Relaxed structures: R3m MoS2(0001) on P63mc Al4SiC4(10-10)

8 cells of MoS2(0001) on 1 of Al4SiC4(10-10), with [1-210] along [1-210]; the film is strained by +2.9% and −1.7% in the plane and +0.2% along its normal. The learned potential PET-MAD placed the film on the substrate, for up to three pairs of terminations. DFT then relaxed up to 6 Å on each side of the interface, with the rest of the substrate held and the rest of the film rigid, and the same atoms of each slab alone.

The interface (64 Al, 64 C, 32 Mo, 64 S and 16 Si atoms), relaxed in r2SCAN+rVV10:
240
Lattice="3.2699 0 0 0 21.6436 0 0 0 60.48" pbc="T T F"
C 3.266 11.26 7.535
Al 3.267 9.301 7.556
Al 3.267 13.108 7.834
Al 3.265 4.296 7.98
C 3.268 6.148 8.034
C 1.633 8.721 8.371
Al 1.631 11.005 8.525
C 1.635 19.44 8.486
Al 1.634 21.414 8.464
Si 1.633 6.824 8.608
C 1.632 3.312 8.715
C 1.633 14.046 8.706
Si 1.633 17.735 8.915
C 3.269 0.304 9.268
Al 3.269 2.263 9.445
Al 3.268 15.06 9.516
Al 3.269 19.76 9.483
C 3.267 17.047 9.596
Al 1.634 9.031 10.355
Al 1.636 4.339 10.501
C 1.633 11.206 10.454
Al 1.636 13.099 10.533
C 1.635 6.318 10.575
Al 3.268 0.038 11.301
C 3.269 3.289 11.438
Si 3.269 6.875 11.439
C 3.268 8.739 11.362
Al 3.268 10.827 11.397
C 3.268 19.523 11.387
C 3.268 14.152 11.457
Si 3.268 17.68 11.513
C 1.633 0.391 12.27
Al 1.635 2.327 12.333
Al 1.633 19.899 12.347
Al 1.633 15.107 12.374
C 1.634 17.078 12.377
Al 0 4.308 13.29
C 0 6.264 13.29
Al 0 9.041 13.29
C 0 11.232 13.29
Al 0 13.139 13.29
Al 1.635 0.054 14.234
C 1.635 3.329 14.234
Si 1.635 6.856 14.234
C 1.635 8.715 14.234
Al 1.635 10.876 14.234
C 1.635 14.151 14.234
Si 1.635 17.678 14.234
C 1.635 19.537 14.234
C 0 0.411 15.178
Al 0 2.317 15.178
Al 0 15.13 15.178
C 0 17.085 15.178
Al 0 19.863 15.178
Al 1.635 4.308 16.122
C 1.635 6.264 16.122
Al 1.635 9.041 16.122
C 1.635 11.232 16.122
Al 1.635 13.139 16.122
Al 0 0.054 17.066
C 0 3.329 17.066
Si 0 6.856 17.066
C 0 8.715 17.066
Al 0 10.876 17.066
C 0 14.151 17.066
Si 0 17.678 17.066
C 0 19.537 17.066
C 1.635 0.411 18.01
Al 1.635 2.317 18.01
Al 1.635 15.13 18.01
C 1.635 17.085 18.01
Al 1.635 19.863 18.01
Al 0 4.308 18.954
C 0 6.264 18.954
Al 0 9.041 18.954
C 0 11.232 18.954
Al 0 13.139 18.954
Al 1.635 0.054 19.898
C 1.635 3.329 19.898
Si 1.635 6.856 19.898
C 1.635 8.715 19.898
Al 1.635 10.876 19.898
C 1.635 14.151 19.898
Si 1.635 17.678 19.898
C 1.635 19.537 19.898
C 0 0.411 20.842
Al 0 2.317 20.842
Al 0 15.13 20.842
C 0 17.085 20.842
Al 0 19.863 20.842
Al 1.635 4.308 21.786
C 1.635 6.264 21.786
Al 1.635 9.041 21.786
C 1.635 11.232 21.786
Al 1.635 13.139 21.786
Al 0 0.054 22.73
C 0 3.329 22.73
Si 0 6.856 22.73
C 0 8.715 22.73
Al 0 10.876 22.73
C 0 14.151 22.73
Si 0 17.678 22.73
C 0 19.537 22.73
C 1.635 0.411 23.674
Al 1.635 2.317 23.674
Al 1.635 15.13 23.674
C 1.635 17.085 23.674
Al 1.635 19.863 23.674
Al 3.269 4.273 24.602
C 3.258 6.262 24.594
Al 3.254 9.096 24.631
Al 3.261 13.132 24.603
C 3.255 11.215 24.692
C 1.639 3.31 25.491
Si 1.62 6.884 25.477
C 1.621 14.09 25.5
Si 1.636 17.685 25.478
Al 1.671 0.028 25.615
C 1.619 8.735 25.603
C 1.645 19.541 25.601
Al 1.618 10.885 25.69
C 3.268 17.066 26.298
Al 3.25 15.096 26.414
Al 0.014 2.268 26.51
Al 0.01 19.881 26.594
C 0.049 0.344 26.66
Al 1.637 4.288 27.372
C 1.611 6.266 27.357
Al 1.597 9.026 27.532
Al 1.607 13.116 27.529
C 1.594 11.159 27.721
Si 3.24 6.954 28.068
Si 3.264 17.512 28.126
C 0.008 3.34 28.207
C 3.239 14.194 28.226
C 3.232 8.653 28.505
C 3.266 19.458 28.534
Al 0.149 21.553 28.645
Al 3.226 10.691 28.681
C 1.624 17.032 28.944
Al 1.601 15.108 29.099
Al 1.654 2.521 29.186
Al 1.626 18.994 29.431
C 1.814 0.61 29.584
S 2.522 0.375 31.215
S 3.082 11.252 31.161
S 3.001 5.826 31.259
S 1.417 8.478 31.256
S 1.305 3.078 31.441
S 1.46 14.109 31.375
S 3.071 16.7 31.654
S 1.375 19.373 31.752
Mo 1.433 10.325 32.726
Mo 1.353 5.013 32.844
Mo 3.037 7.644 32.814
Mo 3.086 13.059 32.826
Mo 2.916 2.079 32.934
Mo 1.437 15.755 33.134
Mo 3.021 18.442 33.238
Mo 1.331 21.268 33.194
S 1.41 8.56 34.342
S 3.071 11.177 34.281
S 1.313 3.154 34.41
S 2.999 5.858 34.391
S 1.447 13.795 34.461
S 2.962 0.49 34.686
S 3.06 16.57 34.734
S 1.376 19.39 34.75
S 1.337 1.236 37.637
S 2.972 3.941 37.637
S 1.337 6.647 37.637
S 2.972 9.352 37.637
S 1.337 12.058 37.637
S 2.972 14.763 37.637
S 1.337 17.469 37.637
S 2.972 20.174 37.637
Mo 2.973 0.348 39.188
Mo 1.338 3.053 39.188
Mo 2.973 5.759 39.188
Mo 1.338 8.464 39.188
Mo 2.973 11.17 39.188
Mo 1.338 13.875 39.188
Mo 2.973 16.581 39.188
Mo 1.338 19.286 39.188
S 1.338 1.237 40.737
S 2.973 3.942 40.737
S 1.338 6.648 40.737
S 2.973 9.353 40.737
S 1.338 12.059 40.737
S 2.973 14.764 40.737
S 1.338 17.47 40.737
S 2.973 20.175 40.737
S 2.972 2.138 43.851
S 1.337 4.843 43.851
S 2.972 7.549 43.851
S 1.337 10.254 43.851
S 2.972 12.96 43.851
S 1.337 15.665 43.851
S 2.972 18.37 43.851
S 1.337 21.076 43.851
Mo 1.338 1.25 45.402
Mo 2.973 3.955 45.402
Mo 1.338 6.661 45.402
Mo 2.973 9.366 45.402
Mo 1.338 12.072 45.402
Mo 2.973 14.777 45.402
Mo 1.338 17.482 45.402
Mo 2.973 20.188 45.402
S 2.973 2.139 46.951
S 1.338 4.844 46.951
S 2.973 7.55 46.951
S 1.338 10.255 46.951
S 2.973 12.96 46.951
S 1.338 15.666 46.951
S 2.973 18.371 46.951
S 1.338 21.077 46.951
S 2.97 0.275 49.981
S 1.335 2.98 49.981
S 2.97 5.685 49.981
S 1.335 8.391 49.981
S 2.97 11.096 49.981
S 1.335 13.802 49.981
S 2.97 16.507 49.981
S 1.335 19.213 49.981
Mo 2.97 2.094 51.53
Mo 1.335 4.799 51.53
Mo 2.97 7.504 51.53
Mo 1.335 10.21 51.53
Mo 2.97 12.915 51.53
Mo 1.335 15.621 51.53
Mo 2.97 18.326 51.53
Mo 1.335 21.032 51.53
S 2.971 0.276 53.079
S 1.336 2.981 53.079
S 2.971 5.687 53.079
S 1.336 8.392 53.079
S 2.971 11.098 53.079
S 1.336 13.803 53.079
S 2.971 16.509 53.079
S 1.336 19.214 53.079

The strained slab of R3m MoS2(0001) alone (32 Mo and 64 S atoms), relaxed in r2SCAN+rVV10:
96
Lattice="3.2699 0 0 0 21.6436 0 0 0 35.84" pbc="T T F"
S 2.866 0.388 7.119
S 1.232 3.093 7.119
S 2.867 5.798 7.119
S 1.232 8.503 7.119
S 2.867 11.208 7.119
S 1.232 13.914 7.12
S 2.867 16.62 7.12
S 1.232 19.326 7.119
Mo 2.867 2.206 8.667
Mo 1.232 4.911 8.666
Mo 2.867 7.616 8.667
Mo 1.232 10.321 8.667
Mo 2.867 13.027 8.667
Mo 1.232 15.733 8.666
Mo 2.867 18.439 8.667
Mo 1.232 21.145 8.666
S 2.867 0.388 10.213
S 1.232 3.093 10.213
S 2.867 5.798 10.213
S 1.232 8.503 10.213
S 2.867 11.208 10.213
S 1.232 13.914 10.212
S 2.867 16.62 10.212
S 1.232 19.327 10.213
S 1.23 1.246 13.265
S 2.865 3.952 13.265
S 1.23 6.657 13.265
S 2.865 9.363 13.265
S 1.23 12.068 13.265
S 2.865 14.774 13.265
S 1.23 17.479 13.265
S 2.865 20.184 13.265
Mo 2.866 0.358 14.816
Mo 1.231 3.064 14.816
Mo 2.866 5.769 14.816
Mo 1.231 8.475 14.816
Mo 2.866 11.18 14.816
Mo 1.231 13.886 14.816
Mo 2.866 16.591 14.816
Mo 1.231 19.296 14.816
S 1.232 1.247 16.365
S 2.867 3.953 16.365
S 1.232 6.658 16.365
S 2.867 9.364 16.365
S 1.232 12.069 16.365
S 2.867 14.774 16.365
S 1.232 17.48 16.365
S 2.867 20.185 16.365
S 2.865 2.148 19.479
S 1.23 4.854 19.479
S 2.865 7.559 19.479
S 1.23 10.264 19.479
S 2.865 12.97 19.479
S 1.23 15.675 19.479
S 2.865 18.381 19.479
S 1.23 21.086 19.479
Mo 1.231 1.26 21.03
Mo 2.866 3.966 21.03
Mo 1.231 6.671 21.03
Mo 2.866 9.376 21.03
Mo 1.231 12.082 21.03
Mo 2.866 14.787 21.03
Mo 1.231 17.493 21.03
Mo 2.866 20.198 21.03
S 2.867 2.149 22.579
S 1.232 4.854 22.579
S 2.867 7.56 22.579
S 1.232 10.265 22.579
S 2.867 12.971 22.579
S 1.232 15.676 22.579
S 2.867 18.382 22.579
S 1.232 21.087 22.579
S 2.864 0.285 25.609
S 1.229 2.99 25.609
S 2.864 5.696 25.609
S 1.229 8.401 25.609
S 2.864 11.107 25.609
S 1.229 13.812 25.609
S 2.864 16.517 25.609
S 1.229 19.223 25.609
Mo 2.864 2.104 27.158
Mo 1.229 4.809 27.158
Mo 2.864 7.515 27.158
Mo 1.229 10.22 27.158
Mo 2.864 12.926 27.158
Mo 1.229 15.631 27.158
Mo 2.864 18.337 27.158
Mo 1.229 21.042 27.158
S 2.865 0.286 28.707
S 1.23 2.992 28.707
S 2.865 5.697 28.707
S 1.23 8.402 28.707
S 2.865 11.108 28.707
S 1.23 13.813 28.707
S 2.865 16.519 28.707
S 1.23 19.224 28.707
